Relaxed point defects in LaNb7O12 (P21/c)

Each is one defect in a periodic cell, named by the atoms that it adds and removes. Nearby atoms may have rearranged, and its site needn't be the most stable one. Unless it was free, the lattice is the bulk crystal's, which may come from another functional.

One interstitial Zn atom (La4Nb28O48Zn, charge -2), loosely relaxed in r2SCAN:
81
Lattice="0 9.2244 0 -2.5681 0 10.0177 10.7969 0 0.0052" pbc="T T T"
O 10.771 4.655 0.036
O 10.771 0.01 0.051
O 4.494 2.175 0.186
Nb 4.49 5.765 0.248
Nb 8.993 3.452 0.363
O 8.983 7.053 0.474
La 3.485 0.048 0.612
O 7.481 2.105 0.78
Nb 7.405 5.709 0.886
Nb 1.377 3.471 1.137
O 1.305 7.047 1.237
O 5.784 9.211 1.414
Nb 10.402 7.958 1.47
O 5.807 4.589 1.663
O 10.328 2.546 1.808
Nb 4.042 3.46 1.814
O 4.061 7.049 1.83
O 8.676 9.159 2.099
O 2.51 2.122 2.197
O 8.672 4.633 2.164
Nb 2.543 5.737 2.332
Nb 6.956 1.126 2.669
O 6.931 6.717 2.79
O 0.722 9.157 2.832
Zn 9.952 1.14 3.035
O 0.874 4.616 2.952
O 5.454 2.447 3.145
O 9.947 7.033 3.162
Nb 5.427 8.089 3.177
O 3.645 9.219 3.319
Nb 9.914 3.881 3.426
O 3.723 4.591 3.573
O 8.366 2.391 3.756
Nb 8.082 8.038 3.849
Nb 2.029 1.092 4.09
O 2.019 6.704 4.224
O 0.324 2.394 4.433
La 5.991 4.684 4.366
Nb 0.487 8.019 4.631
Nb 4.995 1.168 4.727
O 4.97 6.795 4.806
O 9.509 0.02 4.94
O 9.47 4.663 5.042
O 3.204 2.441 5.197
Nb 3.203 8.073 5.29
Nb 7.717 1.181 5.386
O 7.785 6.799 5.502
La 2.219 4.58 5.66
O 6.221 2.53 5.771
Nb 6.181 8.141 5.929
Nb 0.081 1.159 6.161
O -0.081 6.8 6.214
O 4.507 4.621 6.415
O 4.533 0.014 6.694
Nb 9.048 5.748 6.722
Nb 2.75 1.148 6.831
O 9.041 2.17 6.827
O 2.743 6.789 6.863
O 7.365 4.669 7.108
O 7.427 0.047 7.168
O 1.223 2.511 7.184
Nb 1.19 8.105 7.334
Nb 5.73 3.486 7.674
O -0.534 4.656 7.849
O 5.674 7.113 7.808
O -0.442 0.058 7.936
O 4.17 2.176 8.139
Nb 4.16 5.754 8.153
O 2.376 4.617 8.308
O 8.644 6.856 8.259
Nb 8.63 1.059 8.391
O 2.405 0.023 8.583
O 6.978 2.19 8.827
Nb 6.82 5.762 8.854
Nb 0.72 3.515 9.074
O 0.707 7.124 9.225
La 4.71 9.189 9.347
O -0.895 2.206 9.528
Nb -0.802 5.78 9.623
Nb 3.709 3.449 9.71
O 3.675 7.054 9.764

One interstitial Zn atom (La4Nb28O48Zn, charge -1, atomic moments summing to 0.9 μB), loosely relaxed in r2SCAN:
81
Lattice="0 9.2244 0 -2.5681 0 10.0177 10.7969 0 0.0052" pbc="T T T"
O 0.02 4.692 0.005
O 4.537 2.247 0.188
Nb 4.426 5.783 0.315
La 3.714 0.013 0.447
Nb 9.118 3.407 0.371
O 9.012 6.895 0.533
O 7.611 2.059 0.782
Nb 7.523 5.604 0.938
Zn 0.912 1.013 1.23
Nb 1.382 3.618 1.167
O 1.26 7.063 1.188
O 5.794 4.519 1.421
Nb 10.375 8.109 1.444
O 5.876 9.207 1.426
O -0.342 2.421 1.813
Nb 4.047 3.462 1.854
O 4.068 7.083 1.858
O 8.693 9.135 2.077
O 2.493 2.08 2.165
O 8.775 4.517 2.18
Nb 2.516 5.779 2.341
Nb 7.102 1.114 2.683
O 6.963 6.671 2.808
O 0.892 4.581 2.966
O 0.739 9.172 2.95
O 5.549 2.475 3.122
O 9.994 7.073 3.116
Nb 5.51 8.091 3.163
Nb -0.853 3.57 3.476
O 3.743 4.597 3.583
O 3.745 9.199 3.596
O 8.385 2.387 3.793
Nb 8.187 8.044 3.81
Nb 2.008 1.051 4.149
O 1.997 6.682 4.229
La 6.065 4.734 4.482
O 0.491 2.435 4.587
Nb 0.46 8.023 4.633
Nb 5.18 1.212 4.686
O 5.004 6.843 4.807
O -1.229 4.605 5.013
O -1.251 9.192 5.03
O 3.282 2.339 5.213
Nb 3.131 7.969 5.33
Nb 7.83 1.136 5.416
O 7.795 6.732 5.43
La 2.214 4.46 5.551
O 6.317 2.518 5.779
Nb 6.292 8.13 5.912
O -0.06 6.792 6.222
Nb 0.101 1.124 6.25
O 4.528 4.569 6.423
O 4.551 9.209 6.4
Nb -1.697 5.701 6.642
Nb 2.811 1.082 6.869
O 2.736 6.674 6.871
O -1.711 2.022 6.95
O 7.484 0.013 7.094
O 7.386 4.676 7.067
O 1.324 2.481 7.238
Nb 1.225 8.06 7.332
Nb 5.831 3.445 7.681
O -0.481 4.664 7.844
O 5.658 7.083 7.798
O -0.325 0.031 8.042
O 4.303 2.072 8.127
Nb 4.199 5.678 8.165
O 8.688 6.84 8.178
Nb -2.161 0.866 8.573
O 2.465 4.563 8.603
O 2.533 9.163 8.571
O 7.108 2.244 8.805
Nb 6.865 5.769 8.838
Nb 0.683 3.522 9.084
O 0.777 7.093 9.212
La 4.957 9.04 9.457
O -0.885 2.298 9.554
Nb -0.795 5.833 9.597
O 7.339 8.918 9.6
Nb 3.888 3.314 9.681
O 3.719 6.899 9.831

One interstitial Zn atom (La4Nb28O48Zn, charge +1, atomic moments summing to 0.9 μB), loosely relaxed in r2SCAN:
81
Lattice="0 9.2244 0 -2.5681 0 10.0177 10.7969 0 0.0052" pbc="T T T"
O 0 9.183 0.027
O 4.518 2.267 0.184
Nb 4.399 5.81 0.305
Nb 9.08 3.443 0.363
O 8.994 7.037 0.399
La 3.692 0.049 0.502
O 7.591 2.072 0.768
Nb 7.492 5.648 0.913
Nb 1.362 3.636 1.17
O 1.239 7.024 1.231
Zn 0.751 1.105 1.349
O 5.782 4.551 1.403
O 5.868 9.218 1.405
Nb 10.278 7.894 1.615
O -0.423 2.501 1.826
Nb 4.038 3.481 1.851
O 4.062 7.11 1.856
O 8.688 9.101 2.079
O 2.487 2.084 2.156
O 8.745 4.573 2.153
Nb 2.525 5.783 2.348
Nb 7.113 1.123 2.668
O 6.96 6.695 2.806
O 0.775 9.113 2.865
O 0.888 4.603 2.958
O 5.542 2.471 3.096
O 9.963 6.934 3.232
Nb 5.508 8.105 3.158
Nb -0.882 3.655 3.477
O 3.752 4.607 3.586
O 3.746 9.206 3.592
O 8.367 2.402 3.789
Nb 8.163 8.042 3.858
Nb 2.01 1.065 4.114
O 1.991 6.698 4.237
O 0.481 2.443 4.529
La 6.059 4.745 4.464
Nb 5.167 1.234 4.665
Nb 0.452 8.026 4.652
O 4.996 6.873 4.805
O -1.253 4.641 5.027
O -1.265 9.205 5.028
O 3.274 2.338 5.19
Nb 3.122 7.983 5.332
Nb 7.823 1.184 5.38
La 2.199 4.47 5.54
O 7.766 6.762 5.469
O 6.293 2.52 5.777
Nb 6.254 8.138 5.932
Nb 0.116 1.171 6.174
O -0.084 6.828 6.24
O 4.533 0.016 6.4
O 4.506 4.583 6.413
Nb 9.085 5.713 6.676
O -1.695 2.202 6.835
Nb 2.795 1.114 6.855
O 2.711 6.711 6.882
O 7.371 4.67 7.061
O 7.436 0.031 7.174
O 1.308 2.503 7.215
Nb 1.205 8.095 7.334
Nb 5.783 3.46 7.669
O 5.626 7.11 7.796
O -0.523 4.662 7.86
O -0.377 0.086 7.961
O 4.277 2.079 8.134
Nb 4.166 5.692 8.148
O 8.642 6.857 8.19
Nb 8.659 1.037 8.331
O 2.426 4.583 8.599
O 2.51 9.2 8.58
O 7.08 2.215 8.814
Nb 6.836 5.764 8.796
Nb 0.669 3.526 9.082
O 0.73 7.145 9.226
La 4.831 9.072 9.444
O -0.903 2.195 9.614
Nb -0.825 5.86 9.611
Nb 3.864 3.346 9.678
O 3.688 6.941 9.804
O 8.223 4.698 10.018
